Relaxed structures: Ra2ScWO6

In Ra2ScWO6, one W atom in 4 was replaced by Nb or Ta. All runs used one cell of 40 atoms, in which the atoms and the lattice relaxed.

Nb substituting for W in Ra2ScWO6 (Fm-3m), 1 in 4, relaxed in r2SCAN:
{"group": "Pm-3m", "cell": {"a": 8.298}, "sites": [["Nb", "1b", 0.5, 0.5, 0.5], ["O", "6e", 0, 0, 0.2606], ["O", "6f", 0.2561, 0.5, 0.5], ["O", "12h", 0, 0.2379, 0.5], ["Ra", "8g", 0.2499, 0.2499, 0.2499], ["Sc", "1a", 0, 0, 0], ["Sc", "3c", 0, 0.5, 0.5], ["W", "3d", 0, 0, 0.5]]}

Nb substituting for W in Ra2ScWO6 (Fm-3m), 1 in 4, relaxed in PBEsol:
{"group": "Pm-3m", "cell": {"a": 8.243}, "sites": [["Nb", "1b", 0.5, 0.5, 0.5], ["O", "6e", 0, 0, 0.26], ["O", "6f", 0.2555, 0.5, 0.5], ["O", "12h", 0, 0.2388, 0.5], ["Ra", "8g", 0.2501, 0.2501, 0.2501], ["Sc", "1a", 0, 0, 0], ["Sc", "3c", 0, 0.5, 0.5], ["W", "3d", 0, 0, 0.5]]}

Nb substituting for W in Ra2ScWO6 (Fm-3m), 1 in 4, relaxed in r2SCAN+SOC:
{"group": "Pm-3m", "cell": {"a": 8.296}, "sites": [["Nb", "1b", 0.5, 0.5, 0.5], ["O", "6e", 0, 0, 0.2606], ["O", "6f", 0.2562, 0.5, 0.5], ["O", "12h", 0, 0.2381, 0.5], ["Ra", "8g", 0.2498, 0.2498, 0.2498], ["Sc", "1a", 0, 0, 0], ["Sc", "3c", 0, 0.5, 0.5], ["W", "3d", 0, 0, 0.5]]}

Ta substituting for W in Ra2ScWO6 (Fm-3m), 1 in 4, relaxed in r2SCAN:
{"group": "Pm-3m", "cell": {"a": 8.297}, "sites": [["O", "6e", 0, 0, 0.2602], ["O", "6f", 0.2573, 0.5, 0.5], ["O", "12h", 0, 0.2381, 0.5], ["Ra", "8g", 0.2491, 0.2491, 0.2491], ["Sc", "1a", 0, 0, 0], ["Sc", "3c", 0, 0.5, 0.5], ["Ta", "1b", 0.5, 0.5, 0.5], ["W", "3d", 0, 0, 0.5]]}

Ta substituting for W in Ra2ScWO6 (Fm-3m), 1 in 4, relaxed in PBEsol:
{"group": "Pm-3m", "cell": {"a": 8.243}, "sites": [["O", "6e", 0, 0, 0.2597], ["O", "6f", 0.2564, 0.5, 0.5], ["O", "12h", 0, 0.239, 0.5], ["Ra", "8g", 0.2493, 0.2493, 0.2493], ["Sc", "1a", 0, 0, 0], ["Sc", "3c", 0, 0.5, 0.5], ["Ta", "1b", 0.5, 0.5, 0.5], ["W", "3d", 0, 0, 0.5]]}

Ta substituting for W in Ra2ScWO6 (Fm-3m), 1 in 4, relaxed in r2SCAN+SOC:
{"group": "Pm-3m", "cell": {"a": 8.296}, "sites": [["O", "6e", 0, 0, 0.2602], ["O", "6f", 0.2574, 0.5, 0.5], ["O", "12h", 0, 0.2383, 0.5], ["Ra", "8g", 0.2491, 0.2491, 0.2491], ["Sc", "1a", 0, 0, 0], ["Sc", "3c", 0, 0.5, 0.5], ["Ta", "1b", 0.5, 0.5, 0.5], ["W", "3d", 0, 0, 0.5]]}
